Relaxed surfaces of CuAu2Zr6 (Fmmm)

Miller indices refer to the conventional cell with roughly a = 4.6 Å, b = 13.9 Å, c = 11.5 Å. A slab's termination, or an adsorbate's site, needn't be the most stable one. Unless it was free, the lattice is the bulk crystal's, which may come from another functional.

A (001) slab with Au6 beyond the crystal's formula (14 Au, 4 Cu and 24 Zr atoms), relaxed in r2SCAN:
42
Lattice="7.3005 0 0 2.9198 8.76 0 0 0 26.6073" pbc="T T F"
Au 2.883 1.43 7.635
Au 5.862 2.868 7.632
Au 1.46 4.38 7.644
Au 4.358 5.892 7.632
Au 7.337 7.33 7.635
Cu 0 0 7.791
Zr 5.114 0.729 9.334
Zr 0.726 2.176 9.326
Zr 3.662 3.646 9.31
Zr 6.559 5.114 9.31
Zr 9.494 6.584 9.326
Zr 5.106 8.031 9.334
Zr 0 0 11.455
Zr 2.904 1.474 11.466
Zr 5.865 2.92 11.464
Zr 1.46 4.38 11.46
Zr 4.355 5.84 11.464
Zr 7.317 7.286 11.466
Au 5.151 0.716 13.304
Cu 0.731 2.192 13.304
Au 3.61 3.664 13.304
Au 6.61 5.096 13.304
Cu 2.189 6.568 13.304
Au 5.069 8.044 13.304
Zr 2.904 1.474 15.141
Zr 5.865 2.92 15.143
Zr 1.46 4.38 15.147
Zr 4.355 5.84 15.143
Zr 7.317 7.286 15.141
Zr 0 0 15.152
Zr 5.114 0.729 17.274
Zr 0.726 2.176 17.281
Zr 3.662 3.646 17.298
Zr 6.559 5.114 17.298
Zr 9.494 6.584 17.281
Zr 5.106 8.031 17.274
Cu 0 0 18.816
Au 2.883 1.43 18.972
Au 5.862 2.868 18.975
Au 1.46 4.38 18.963
Au 4.358 5.892 18.975
Au 7.337 7.33 18.972

A (001) slab with Au6Zr6 beyond the crystal's formula (8 Au, 1 Cu and 12 Zr atoms), relaxed in r2SCAN:
21
Lattice="4.6169 0 0 -2.3085 6.9259 0 0 0 26.6073" pbc="T T F"
Au 0 0 7.63
Au 2.308 2.314 7.625
Au 0 4.612 7.625
Zr 2.308 0 9.319
Zr 0 2.313 9.322
Zr 2.308 4.613 9.322
Zr 0 0 11.473
Zr 2.308 2.282 11.461
Zr 0 4.644 11.461
Cu 2.308 0 13.304
Au 0 2.282 13.304
Au 2.308 4.644 13.304
Zr 0 0 15.134
Zr 2.308 2.282 15.146
Zr 0 4.644 15.146
Zr 2.308 0 17.288
Zr 0 2.313 17.286
Zr 2.308 4.613 17.286
Au 0 0 18.978
Au 2.308 2.314 18.982
Au 0 4.612 18.982

A (001) slab with Au2Cu beyond the crystal's formula (6 Au, 3 Cu and 12 Zr atoms), relaxed in r2SCAN:
21
Lattice="4.6169 0 0 -2.3085 6.9259 0 0 0 26.6073" pbc="T T F"
Au 2.308 2.246 7.642
Au 0 4.68 7.642
Cu 0 0 7.801
Zr 2.308 0 9.337
Zr 0 2.31 9.32
Zr 2.308 4.616 9.32
Zr 0 0 11.444
Zr 2.308 2.293 11.47
Zr 0 4.633 11.47
Cu 2.308 0 13.304
Au 0 2.254 13.304
Au 2.308 4.672 13.304
Zr 2.308 2.293 15.137
Zr 0 4.633 15.137
Zr 0 0 15.163
Zr 2.308 0 17.27
Zr 0 2.31 17.287
Zr 2.308 4.616 17.287
Cu 0 0 18.806
Au 2.308 2.246 18.965
Au 0 4.68 18.965

A (001) slab with Au4 beyond the crystal's formula (12 Au, 4 Cu and 24 Zr atoms), relaxed in r2SCAN:
40
Lattice="4.6169 0 0 0 13.8518 0 0 0 26.6073" pbc="T T F"
Au 2.308 2.223 7.645
Au 0 4.595 7.636
Au 0 9.257 7.636
Au 2.308 11.629 7.645
Cu 0 0 7.819
Zr 0 2.32 9.334
Zr 2.308 4.648 9.33
Zr 0 6.926 9.347
Zr 2.308 9.204 9.33
Zr 0 11.532 9.334
Zr 2.308 0 9.356
Zr 2.308 6.926 11.422
Zr 0 0 11.455
Zr 2.308 2.311 11.469
Zr 0 4.656 11.477
Zr 0 9.195 11.477
Zr 2.308 11.54 11.469
Cu 2.308 0 13.304
Au 0 2.262 13.304
Au 2.308 4.684 13.304
Cu 0 6.926 13.304
Au 2.308 9.168 13.304
Au 0 11.59 13.304
Zr 2.308 2.311 15.138
Zr 0 4.656 15.131
Zr 0 9.195 15.131
Zr 2.308 11.54 15.138
Zr 0 0 15.152
Zr 2.308 6.926 15.185
Zr 2.308 0 17.252
Zr 0 2.32 17.273
Zr 2.308 4.648 17.277
Zr 0 6.926 17.261
Zr 2.308 9.204 17.277
Zr 0 11.532 17.273
Cu 0 0 18.789
Au 2.308 2.223 18.962
Au 0 4.595 18.971
Au 0 9.257 18.971
Au 2.308 11.629 18.962

A (001) slab with Au4Zr6 beyond the crystal's formula (6 Au, 1 Cu and 12 Zr atoms), relaxed in r2SCAN:
19
Lattice="4.6169 0 0 -2.3085 6.9259 0 0 0 26.6073" pbc="T T F"
Au 2.308 2.327 7.641
Au 0 4.599 7.641
Zr 0 2.288 9.348
Zr 2.308 4.638 9.348
Zr 2.308 0 9.36
Zr 0 0 11.44
Zr 2.308 2.287 11.476
Zr 0 4.639 11.476
Cu 2.308 0 13.304
Au 0 2.262 13.304
Au 2.308 4.664 13.304
Zr 2.308 2.287 15.131
Zr 0 4.639 15.131
Zr 0 0 15.167
Zr 2.308 0 17.247
Zr 0 2.288 17.259
Zr 2.308 4.638 17.259
Au 2.308 2.327 18.966
Au 0 4.599 18.966

A (001) slab with Au2Cu4 beyond the crystal's formula (10 Au, 8 Cu and 24 Zr atoms), relaxed in r2SCAN:
42
Lattice="7.3005 0 0 2.9198 8.76 0 0 0 26.6073" pbc="T T F"
Au 2.846 1.375 7.655
Au 5.947 2.951 7.656
Au 4.419 5.941 7.67
Cu 8.649 4.429 7.813
Cu 7.282 7.228 7.819
Cu 2.983 8.736 7.808
Zr 5.119 0.707 9.269
Zr 3.638 3.655 9.25
Zr 9.478 6.576 9.323
Zr 0.737 2.186 9.354
Zr 6.57 5.127 9.401
Zr 5.121 8.027 9.417
Zr 7.277 0.021 11.46
Zr 2.945 1.507 11.467
Zr 5.816 2.884 11.451
Zr 1.492 4.357 11.45
Zr 4.313 5.804 11.49
Zr 7.358 7.33 11.47
Au 6.616 5.094 13.186
Au 5.071 8.04 13.196
Cu 8.03 2.197 13.281
Cu 2.19 6.563 13.327
Au 5.149 0.72 13.411
Au 3.605 3.666 13.421
Zr 2.862 1.43 15.137
Zr 5.907 2.956 15.118
Zr 7.276 7.253 15.14
Zr 2.944 8.739 15.147
Zr 8.728 4.403 15.157
Zr 4.404 5.876 15.156
Zr 5.1 0.734 17.19
Zr 3.65 3.633 17.206
Zr 0.743 2.184 17.285
Zr 9.483 6.574 17.254
Zr 5.101 8.053 17.339
Zr 6.582 5.105 17.357
Cu 7.238 0.024 18.799
Cu 2.938 1.532 18.789
Cu 1.571 4.331 18.794
Au 5.801 2.819 18.938
Au 4.274 5.809 18.951
Au 7.374 7.385 18.952

A (001) slab with Au6Zr12 beyond the crystal's formula (10 Au, 2 Cu and 24 Zr atoms), relaxed in r2SCAN:
36
Lattice="7.3005 0 0 2.9198 8.76 0 0 0 26.6073" pbc="T T F"
Au 5.821 2.914 7.645
Au 7.303 7.313 7.648
Au 2.951 1.447 7.657
Zr 8.028 2.196 9.346
Zr 5.126 0.72 9.372
Zr 3.661 3.653 9.366
Zr 6.573 5.115 9.366
Zr 9.465 6.577 9.409
Zr 5.114 8.02 9.364
Zr 1.46 4.367 11.441
Zr 4.363 5.847 11.44
Zr 0.017 0.009 11.45
Zr 2.891 1.469 11.469
Zr 5.867 2.921 11.485
Zr 7.312 7.287 11.506
Au 5.161 0.724 13.27
Cu 8.016 2.196 13.344
Au 3.607 3.677 13.306
Au 6.614 5.083 13.301
Cu 2.205 6.564 13.263
Au 5.059 8.036 13.337
Zr 2.909 1.473 15.101
Zr 4.353 5.839 15.123
Zr 7.329 7.291 15.138
Zr 5.857 2.913 15.168
Zr 8.761 4.393 15.166
Zr 10.203 8.751 15.157
Zr 5.106 0.74 17.243
Zr 0.756 2.183 17.198
Zr 3.647 3.645 17.241
Zr 6.559 5.107 17.242
Zr 5.094 8.04 17.236
Zr 2.193 6.564 17.262
Au 2.917 1.447 18.96
Au 4.399 5.846 18.962
Au 7.27 7.313 18.95

A (001) slab with Cu3 beyond the crystal's formula (4 Au, 5 Cu and 12 Zr atoms), relaxed in r2SCAN:
21
Lattice="4.6169 0 0 -2.3085 6.9259 0 0 0 26.6073" pbc="T T F"
Au 2.308 2.317 7.669
Cu 0 4.668 7.819
Cu 2.308 6.864 7.815
Zr 0 2.31 9.325
Zr 2.308 4.623 9.337
Zr 0 6.916 9.333
Zr 0 4.629 11.446
Zr 0 0.011 11.459
Zr 2.308 2.279 11.478
Cu 2.308 0 13.304
Au 0 2.271 13.323
Au 2.308 4.655 13.284
Zr 0 4.647 15.129
Zr 2.308 6.915 15.149
Zr 2.308 2.296 15.161
Zr 2.308 0.01 17.274
Zr 0 2.303 17.27
Zr 2.308 4.616 17.282
Cu 0 0.062 18.792
Cu 2.308 2.258 18.789
Au 0 4.609 18.939

A (001) slab (12 Au, 6 Cu and 36 Zr atoms), relaxed in r2SCAN:
54
Lattice="7.3005 0 0 2.9198 8.76 0 0 0 32.411" pbc="T T F"
Au 5.814 2.763 7.657
Au 7.376 7.388 7.676
Cu 7.09 0.04 7.808
Zr 6.521 5.081 9.31
Zr 5.06 8.02 9.328
Zr 7.983 2.157 9.385
Zr 3.66 3.612 9.432
Zr 9.468 6.57 9.393
Zr 5.064 0.731 9.474
Zr 2.831 1.428 11.447
Zr 8.713 4.383 11.42
Zr 4.361 5.847 11.438
Zr 5.882 2.959 11.542
Zr 7.242 7.215 11.473
Zr 2.927 8.719 11.505
Au 5.074 0.679 13.171
Au 3.53 3.613 13.22
Cu 9.404 6.532 13.301
Cu 0.793 2.204 13.371
Au 5.106 8.076 13.43
Au 6.657 5.128 13.459
Zr 7.259 0.013 15.114
Zr 5.819 2.871 15.101
Zr 4.318 5.82 15.07
Zr 2.939 1.484 15.21
Zr 1.488 4.366 15.163
Zr 7.358 7.337 15.189
Zr 8.002 2.204 17.248
Zr 6.551 5.086 17.201
Zr 5.052 7.993 17.222
Zr 5.172 0.751 17.341
Zr 3.672 3.699 17.31
Zr 2.231 6.557 17.297
Au 2.833 1.442 18.952
Cu 8.697 4.366 19.04
Au 7.304 7.254 18.981
Cu 0.086 0.038 19.11
Au 5.96 2.957 19.191
Au 4.416 5.891 19.24
Zr 3.608 3.611 20.869
Zr 9.484 6.611 20.906
Zr 5.168 8.115 20.938
Zr 5.129 0.723 20.973
Zr 0.778 2.187 20.991
Zr 6.659 5.142 20.964
Zr 4.427 5.839 22.937
Zr 0.022 0 23.018
Zr 5.83 2.958 22.979
Zr 1.508 4.413 23.026
Zr 2.97 1.489 23.101
Zr 7.35 7.31 23.083
Cu 2.4 6.53 24.603
Au 5.034 7.942 24.735
Au 3.677 3.807 24.754

A (001) slab (8 Au, 4 Cu and 24 Zr atoms), relaxed in r2SCAN:
36
Lattice="7.3005 0 0 2.9198 8.76 0 0 0 26.6073" pbc="T T F"
Au 5.872 2.849 7.667
Au 4.348 5.911 7.667
Cu 0 0 7.818
Zr 5.123 0.724 9.39
Zr 0.724 2.166 9.386
Zr 3.667 3.651 9.359
Zr 6.553 5.109 9.359
Zr 9.496 6.594 9.386
Zr 5.097 8.036 9.39
Zr 2.904 1.475 11.443
Zr 1.46 4.38 11.429
Zr 7.317 7.285 11.443
Zr 0 0 11.499
Zr 5.862 2.921 11.492
Zr 4.358 5.839 11.492
Au 5.107 0.705 13.304
Cu 0.773 2.225 13.304
Au 3.563 3.645 13.304
Au 6.657 5.115 13.304
Cu 9.447 6.535 13.304
Au 5.113 8.055 13.304
Zr 0 0 15.108
Zr 5.862 2.921 15.116
Zr 4.358 5.839 15.116
Zr 2.904 1.475 15.164
Zr 1.46 4.38 15.179
Zr 7.317 7.285 15.164
Zr 5.123 0.724 17.217
Zr 0.724 2.166 17.222
Zr 3.667 3.651 17.248
Zr 6.553 5.109 17.248
Zr 9.496 6.594 17.222
Zr 5.097 8.036 17.217
Cu 0 0 18.789
Au 5.872 2.849 18.94
Au 4.348 5.911 18.94

A (001) slab with Au4Zr12 beyond the crystal's formula (8 Au, 2 Cu and 24 Zr atoms), relaxed in r2SCAN:
34
Lattice="7.3005 0 0 -2.9198 8.76 0 0 0 26.6073" pbc="T T F"
Au 4.364 1.443 7.659
Au 0.017 7.317 7.659
Zr 2.204 0.726 9.396
Zr 6.551 2.175 9.398
Zr 3.66 3.624 9.39
Zr 0.721 5.136 9.39
Zr -2.171 6.585 9.398
Zr 2.177 8.034 9.396
Zr 1.439 2.923 11.432
Zr 2.941 5.837 11.432
Zr 0 0 11.459
Zr 4.408 1.471 11.512
Zr -1.46 4.38 11.457
Zr -0.027 7.289 11.512
Au 2.117 0.762 13.304
Cu -0.674 2.193 13.304
Au 3.656 3.698 13.304
Au 0.724 5.062 13.304
Cu 5.055 6.567 13.304
Au 2.264 7.998 13.304
Zr 0 0 15.148
Zr 4.408 1.471 15.095
Zr -1.46 4.38 15.15
Zr -0.027 7.289 15.095
Zr 1.439 2.923 15.175
Zr 2.941 5.837 15.175
Zr 2.204 0.726 17.211
Zr 6.551 2.175 17.209
Zr 3.66 3.624 17.217
Zr 0.721 5.136 17.217
Zr -2.171 6.585 17.209
Zr 2.177 8.034 17.211
Au 4.364 1.443 18.948
Au 0.017 7.317 18.948
